Relaxed structures: Fm-3m Au(111) on Pm-3m LaPd3(111)

4 cells of Au(111) on 1 of LaPd3(111), with [01-1] along [10-1]; the film is strained by +1.8% and +1.8% in the plane and −2.4% along its normal. The learned potential PET-MAD placed the film on the substrate, for up to three pairs of terminations. DFT then relaxed up to 6 Å on each side of the interface, with the rest of the substrate held and the rest of the film rigid, and the same atoms of each slab alone.

The interface (Au20La5Pd15), relaxed in r2SCAN+rVV10:
40
Lattice="5.9167 0 0 -2.9584 5.124 0 0 0 34.56" pbc="T T F"
La -0.003 3.428 6.538
Pd 1.499 0.871 6.768
Pd 4.416 0.872 6.77
Pd 2.961 3.404 6.771
La 0.001 0.003 9.094
Pd -1.444 2.587 9.078
Pd 1.448 2.583 9.076
Pd 0 5.091 9.079
Pd 0 1.708 11.497
La 2.958 1.708 11.497
Pd -1.479 4.27 11.497
Pd 1.479 4.27 11.497
Pd 1.489 0.858 13.886
Pd 4.421 0.863 13.885
La 0.001 3.415 13.941
Pd 2.959 3.404 13.886
La 5.908 0.004 16.206
Pd 2.952 0.089 16.332
Pd 1.555 2.517 16.327
Pd 4.357 2.521 16.333
Au -0.004 3.417 18.504
Au 1.499 0.871 18.738
Au 4.404 0.872 18.737
Au 2.952 3.389 18.739
Au 0.001 1.727 21.009
Au -1.463 4.26 21.008
Au 1.463 4.259 21.009
Au 2.956 1.709 21.095
Au -1.467 2.555 23.331
Au 1.491 2.555 23.331
Au -2.947 5.117 23.331
Au 0.012 5.117 23.331
Au 1.494 0.845 25.639
Au 4.452 0.845 25.639
Au 0.015 3.407 25.639
Au 2.973 3.407 25.639
Au 0.014 1.7 28.001
Au 2.973 1.7 28.001
Au -1.465 4.262 28.001
Au 1.493 4.262 28.001

The strained slab of Fm-3m Au(111) alone (Au20), relaxed in r2SCAN+rVV10:
20
Lattice="5.9167 0 0 -2.9584 5.124 0 0 0 22.4" pbc="T T F"
Au 1.484 0.848 6.573
Au 4.442 0.847 6.573
Au 0.005 3.41 6.573
Au 2.964 3.409 6.573
Au -0.007 1.71 8.902
Au 2.951 1.71 8.902
Au -1.486 4.272 8.902
Au 1.472 4.272 8.902
Au 2.957 0.001 11.199
Au 5.916 0.001 11.199
Au -1.48 2.563 11.199
Au 1.478 2.563 11.199
Au 1.481 0.853 13.507
Au 4.44 0.853 13.507
Au 0.002 3.415 13.507
Au 2.96 3.415 13.507
Au 0.001 1.709 15.869
Au 2.96 1.709 15.869
Au -1.478 4.271 15.869
Au 1.481 4.271 15.869
